Relaxed surfaces of MnAs (P63/mmc)

Miller indices refer to the conventional cell with roughly a = 3.7 Å, c = 11.7 Å. A slab's termination, or an adsorbate's site, needn't be the most stable one. Unless it was free, the lattice is the bulk crystal's, which may come from another functional.

A (10-10) slab (12 As and 12 Mn atoms, net moment 42.5 μB), relaxed in RPBE:
24
Lattice="3.7242 0 0 0 11.7713 0 0 0 25.031" pbc="T T F"
As 1.862 8.828 7.272
Mn 0 7.455 8.423
Mn 0 10.202 8.423
As 1.862 5.963 9.326
As 1.862 11.694 9.326
Mn 0 1.344 10.388
Mn 0 4.542 10.388
As 0 8.828 10.56
As 1.862 2.943 11.264
Mn 1.862 7.367 11.543
Mn 1.862 10.29 11.543
As 0 0 12.515
As 0 5.886 12.515
Mn 1.862 1.482 13.488
Mn 1.862 4.404 13.488
As 1.862 8.828 13.766
As 0 2.943 14.471
Mn 0 7.23 14.643
Mn 0 10.427 14.643
As 1.862 0.077 15.705
As 1.862 5.808 15.705
Mn 0 1.569 16.608
Mn 0 4.316 16.608
As 1.862 2.943 17.759

A (10-10) slab with O added as an adsorbate (24 As, 24 Mn and 1 O atoms, net moment 84.7 μB), relaxed in RPBE with the first 26 atoms held:
49
Lattice="7.4485 0 0 0 11.7713 0 0 0 25.031" pbc="T T F"
As 1.862 8.828 6.022
As 5.586 8.828 6.022
Mn 0 7.455 7.173
Mn 3.724 7.455 7.173
Mn 0 10.202 7.173
Mn 3.724 10.202 7.173
As 1.862 5.963 8.076
As 5.586 5.963 8.076
As 1.862 11.694 8.076
As 5.586 11.694 8.076
Mn 0 1.344 9.138
Mn 3.724 1.344 9.138
Mn 0 4.542 9.138
Mn 3.724 4.542 9.138
As 0 8.828 9.31
As 3.724 8.828 9.31
As 1.862 2.943 10.014
As 5.586 2.943 10.014
Mn 1.862 7.367 10.293
Mn 5.586 7.367 10.293
Mn 1.862 10.29 10.293
Mn 5.586 10.29 10.293
As 0 0 11.265
As 3.724 0 11.265
As 0 5.886 11.265
As 3.724 5.886 11.265
Mn 1.867 1.49 12.213
Mn 5.582 1.49 12.213
Mn 1.867 4.396 12.213
Mn 5.582 4.396 12.213
As 1.926 8.828 12.425
As 5.523 8.828 12.425
As 0 2.943 13.206
As 3.724 2.943 13.229
Mn 3.724 7.218 13.389
Mn 3.724 10.439 13.389
Mn 0 7.436 13.622
Mn 0 10.221 13.622
As 1.855 0.112 14.4
As 5.593 0.112 14.4
As 1.855 5.774 14.4
As 5.593 5.774 14.4
O 0 8.828 14.83
Mn 0 1.569 15.349
Mn 0 4.317 15.349
Mn 3.724 1.556 15.374
Mn 3.724 4.33 15.374
As 1.852 2.943 16.496
As 5.597 2.943 16.496

A (10-10) slab (24 As and 24 Mn atoms, net moment 85.2 μB), relaxed in RPBE with the first 26 atoms held:
48
Lattice="7.4485 0 0 0 11.7713 0 0 0 25.031" pbc="T T F"
As 1.862 8.828 6.022
As 5.586 8.828 6.022
Mn 0 7.455 7.173
Mn 3.724 7.455 7.173
Mn 0 10.202 7.173
Mn 3.724 10.202 7.173
As 1.862 5.963 8.076
As 5.586 5.963 8.076
As 1.862 11.694 8.076
As 5.586 11.694 8.076
Mn 0 1.344 9.138
Mn 3.724 1.344 9.138
Mn 0 4.542 9.138
Mn 3.724 4.542 9.138
As 0 8.828 9.31
As 3.724 8.828 9.31
As 1.862 2.943 10.014
As 5.586 2.943 10.014
Mn 1.862 7.367 10.293
Mn 5.586 7.367 10.293
Mn 1.862 10.29 10.293
Mn 5.586 10.29 10.293
As 0 0 11.265
As 3.724 0 11.265
As 0 5.886 11.265
As 3.724 5.886 11.265
Mn 1.861 1.482 12.235
Mn 5.588 1.482 12.235
Mn 1.861 4.404 12.235
Mn 5.588 4.404 12.235
As 1.866 8.828 12.526
As 5.583 8.828 12.526
As 0 2.943 13.217
As 3.724 2.943 13.214
Mn 0 7.23 13.406
Mn 3.724 7.226 13.403
Mn 0 10.427 13.406
Mn 3.724 10.431 13.403
As 1.862 0.09 14.45
As 5.586 0.09 14.45
As 1.862 5.795 14.45
As 5.586 5.795 14.45
Mn 0 1.571 15.359
Mn 3.724 1.574 15.362
Mn 0 4.315 15.359
Mn 3.724 4.312 15.362
As 1.86 2.943 16.512
As 5.588 2.943 16.512
